Relaxed structures: Im-3m Ta(110) on I-42d CdGeAs2(110)

12 cells of Ta(110) on 2 of CdGeAs2(110), with [1-12] along [1-10]; the film is strained by +4.5% and −1.3% in the plane and −1.7% along its normal. The learned potential PET-MAD placed the film on the substrate, for up to three pairs of terminations. DFT then relaxed up to 6 Å on each side of the interface, with the rest of the substrate held and the rest of the film rigid, and the same atoms of each slab alone.

The strained slab of Im-3m Ta(110) alone (Ta60), relaxed in r2SCAN+rVV10:
60
Lattice="5.0494 6.7489 0 -9.0204 6.7489 0 0 0 22.4" pbc="T T F"
Ta -0.999 1.579 6.71
Ta -3.253 3.268 6.709
Ta 1.437 3.267 6.709
Ta -5.509 4.953 6.709
Ta -0.818 4.954 6.709
Ta -7.763 6.642 6.71
Ta -3.074 6.642 6.709
Ta 1.616 6.64 6.709
Ta -5.329 8.328 6.709
Ta -0.638 8.329 6.709
Ta -2.895 10.014 6.71
Ta -5.149 11.704 6.709
Ta -0.909 3.267 8.905
Ta -3.164 4.954 8.905
Ta 1.526 4.954 8.905
Ta -5.419 6.641 8.905
Ta -0.729 6.641 8.905
Ta 3.961 6.641 8.905
Ta -7.674 8.328 8.905
Ta -2.984 8.328 8.905
Ta 1.706 8.328 8.905
Ta -5.239 10.015 8.905
Ta -0.549 10.016 8.905
Ta -2.805 11.703 8.905
Ta -1 1.58 11.201
Ta -3.255 3.267 11.201
Ta 1.435 3.267 11.201
Ta -5.51 4.954 11.201
Ta -0.82 4.954 11.201
Ta -7.766 6.641 11.201
Ta -3.075 6.641 11.201
Ta 1.614 6.641 11.201
Ta -5.331 8.329 11.201
Ta -0.641 8.329 11.201
Ta -2.896 10.016 11.201
Ta -5.151 11.703 11.201
Ta -0.909 3.265 13.53
Ta -3.164 4.952 13.53
Ta 1.526 4.952 13.53
Ta -5.419 6.64 13.53
Ta -0.729 6.64 13.53
Ta 3.961 6.64 13.53
Ta -7.674 8.327 13.53
Ta -2.984 8.327 13.53
Ta 1.706 8.327 13.53
Ta -5.24 10.014 13.53
Ta -0.55 10.014 13.53
Ta -2.805 11.701 13.53
Ta -0.992 1.575 15.689
Ta -3.247 3.262 15.689
Ta 1.443 3.262 15.689
Ta -5.502 4.95 15.689
Ta -0.812 4.95 15.689
Ta -7.757 6.637 15.689
Ta -3.067 6.637 15.689
Ta 1.623 6.637 15.689
Ta -5.322 8.324 15.689
Ta -0.632 8.324 15.689
Ta -2.887 10.011 15.689
Ta -5.142 11.699 15.689
